Relaxed surfaces of RbAuS3 (C2/c)

Miller indices refer to the conventional cell with roughly a = 6.3 Å, b = 12.8 Å, c = 7.3 Å, beta = 108.4°. A slab's termination, or an adsorbate's site, needn't be the most stable one. Unless it was free, the lattice is the bulk crystal's, which may come from another functional.

A (001) slab (4 Au, 4 Rb and 12 S atoms), relaxed in r2SCAN:
20
Lattice="6.3538 0 0 3.1769 6.4017 0 0 0 28.7901" pbc="T T F"
S 7.776 5.119 7.954
Rb 5.807 1.837 9.11
Au 5.831 5.336 9.148
S 2.62 3.996 9.235
S 3.858 5.305 10.312
S 3.621 1.094 11.465
Au 1.654 1.011 12.64
S 4.831 2.37 12.609
Rb 8.033 4.521 12.689
S 6.048 1.166 13.82
S 5.715 5.236 14.97
Rb 3.731 1.881 16.101
S 6.933 4.032 16.181
Au 3.756 5.39 16.15
S 8.143 5.308 17.326
S 1.552 1.097 18.478
Au 5.932 1.066 19.642
S 2.79 2.405 19.555
Rb 5.957 4.565 19.68
S 3.988 1.283 20.836

A (110) slab (6 Au, 6 Rb and 18 S atoms), relaxed in r2SCAN:
30
Lattice="7.1467 0 0 0.916 7.2592 0 0 0 31.5437" pbc="T T F"
S 4.309 0.356 8.085
Au 5.991 5.546 8.655
S 2.435 0.572 8.945
S 6.671 3.494 9.447
Rb 2.934 4.346 9.619
S 2.645 1.299 10.907
Rb 5.962 0.644 11.232
S 7.13 4.021 11.417
S 5.402 4.879 12.239
Au 2.959 6.955 12.427
Au 4.409 3.201 13.437
S 2.13 5.481 13.987
S 3.617 1.525 14.789
S 7.707 6.558 14.865
Rb 0.41 2.831 15.066
Rb 4.418 5.899 16.477
S 4.267 2.172 16.679
S 1.211 7.204 16.755
S 2.697 3.249 17.557
Au 7.565 5.528 18.106
Au 1.869 1.775 19.117
S 6.572 3.851 19.305
S 4.844 4.709 20.127
Rb 5.096 0.827 20.312
S 1.267 0.172 20.636
Rb 1.893 4.383 21.925
S 5.303 5.236 22.097
S 1.476 0.899 22.599
Au 5.983 3.184 22.888
S 6.749 1.115 23.459

A (130) slab (6 Au, 6 Rb and 18 S atoms), relaxed in r2SCAN with the first 16 atoms held:
30
Lattice="7.3168 0 0 -2.6841 11.163 0 0 0 26.7754" pbc="T T F"
Rb 6.462 2.741 11.433
S 4.673 10.174 11.446
S 3.883 8.238 11.601
S 3.593 4.398 11.678
S 2.804 2.461 11.833
Rb 1.014 9.894 11.846
Au 1.909 5.738 12.468
S -1.854 10.691 13.319
S 0.224 6.939 13.456
Au 6.462 0.729 14.307
S 5.567 4.006 14.943
Rb 4.673 7.736 14.929
S 4.777 2.069 15.098
S 1.804 9.393 15.174
Rb 1.909 3.726 15.342
S 1.014 7.456 15.329
S 6.187 2.838 7.837
S -1.009 4.906 7.833
Rb 2.852 5.376 8.565
Au 4.193 2.258 8.784
S -0.236 5.576 9.688
S 2.224 1.87 9.917
Au 5.475 6.869 10.678
Au 0.212 10.761 16.097
S 6.147 4.597 16.859
S 1.29 0.891 17.088
Au 4.178 4.209 17.992
Rb 5.519 1.091 18.21
S 2.063 1.561 18.942
S 2.183 3.629 18.938
